Relaxed structures: In0.375Ga0.625As/In0.875Ga0.125As0.0625P0.9375 on In0.375Ga0.625As(001)

Each layer is strained to the substrate's lattice, and an alloy is one quasirandom cell.

Bulk In0.875Ga0.125As0.0625P0.9375, strained in its (001) plane (1 As, 2 Ga, 14 In and 15 P atoms), relaxed in r2SCAN+rVV10:
32
Lattice="8.2222 0 0 0 8.2222 0 0 0 11.7385" pbc="T T T"
In 4.172 0.018 0.734
In 8.156 0.02 0.727
In 4.134 4.093 0.765
In 8.197 4.093 0.757
P 2.053 4.11 2.199
As 2.061 8.219 2.231
P 6.152 0.105 2.326
P 6.166 4.012 2.294
In 2.074 2.113 3.734
Ga 6.149 2.082 3.701
In 2.078 6.105 3.736
In 6.147 6.151 3.696
P 8.114 2.064 5.059
P 4.216 2.159 5.147
P 8.215 6.162 5.148
P 4.123 6.06 5.236
In 4.129 0.019 6.574
In 8.204 0.023 6.575
Ga 4.141 4.093 6.58
In 8.201 4.091 6.587
P 2.161 4.096 7.948
P 2.055 0.007 8.039
P 6.067 4.11 7.978
P 6.167 8.221 8.069
In 2.074 2.074 9.5
In 6.148 2.082 9.496
In 2.075 6.143 9.505
In 6.148 6.138 9.503
P 4.117 2.065 10.994
P 8.216 2.076 10.963
P 8.206 6.148 10.992
P 4.128 6.157 11.023

A superlattice of the two layers (26 As, 18 Ga, 30 In and 22 P atoms), relaxed in r2SCAN:
96
Lattice="8.2222 0 0 0 8.2222 0 0 0 35.0607" pbc="T T T"
Ga 4.15 4.125 0.676
Ga 8.186 4.128 0.683
Ga 4.14 8.193 0.689
In 8.201 8.211 0.727
As 2.061 4.17 2.019
As 6.163 4.194 2.091
As 2.176 8.145 2.147
As 6.051 8.126 2.201
Ga 2.097 6.117 3.54
In 2.101 2.09 3.597
In 6.123 2.085 3.62
Ga 6.129 6.122 3.6
As 0.014 6.158 4.907
As 4.099 6.057 5.033
As 0.007 2.044 5.108
As 4.105 2.158 5.235
In 0.005 4.154 6.597
Ga 4.107 4.155 6.607
In 0.006 8.162 6.605
In 4.106 8.173 6.61
As 2.16 4.133 8.091
As 6.063 4.134 8.085
As 2.057 8.217 8.212
As 6.166 8.215 8.205
Ga 2.092 2.1 9.52
Ga 6.129 2.101 9.52
Ga 2.093 6.137 9.51
Ga 6.129 6.137 9.511
As 0.002 6.063 10.797
As 0.002 2.178 10.854
As 4.108 6.166 10.922
As 4.107 2.063 10.978
Ga 0.006 4.16 12.31
Ga 4.104 4.153 12.337
In 0.003 8.199 12.285
Ga 4.108 8.186 12.337
As 2.047 4.212 13.721
As 6.174 4.209 13.684
As 2.137 8.127 13.787
As 6.084 8.133 13.77
In 2.065 2.073 15.229
In 6.154 2.086 15.2
Ga 6.154 6.144 15.198
Ga 2.065 6.156 15.248
As 4.14 6.136 16.626
As 8.19 6.17 16.612
As 4.122 2.085 16.781
As 8.208 2.051 16.766
In 4.137 4.144 18.328
In 8.19 4.14 18.288
In 4.181 8.193 18.255
In 8.145 8.193 18.303
P 2.044 4.138 19.74
P 6.172 4.036 19.847
As 2.075 8.19 19.769
P 6.137 0.083 19.884
In 2.075 2.11 21.246
Ga 6.148 2.083 21.237
In 2.077 6.106 21.309
In 6.145 6.151 21.272
P 8.12 2.062 22.59
P 4.21 2.161 22.68
P 8.214 6.163 22.715
P 4.121 6.058 22.802
In 4.126 0.025 24.121
In 8.204 0.031 24.123
Ga 4.138 4.086 24.128
In 8.203 4.082 24.135
P 2.161 4.093 25.498
P 6.064 4.105 25.523
P 2.054 0.008 25.588
P 6.166 -0.001 25.615
In 2.076 2.073 27.047
In 6.146 2.08 27.042
In 6.147 6.136 27.049
In 2.077 6.141 27.053
P 4.117 2.055 28.539
P 8.216 2.085 28.5
P 8.206 6.136 28.54
P 4.128 6.163 28.578
In 4.172 0.023 30.038
In 8.159 0.025 29.984
In 4.132 4.084 30.04
In 8.197 4.085 30.057
As 2.039 0.011 31.513
P 2.066 4.091 31.489
P 6.181 0.116 31.602
P 6.151 3.997 31.58
In 6.157 6.155 32.943
In 2.069 2.106 33.048
Ga 6.156 2.075 33.005
In 2.071 6.108 32.991
P 8.112 2.152 34.401
P 8.21 6.07 34.411
P 4.222 2.051 34.459
P 4.13 6.162 34.467
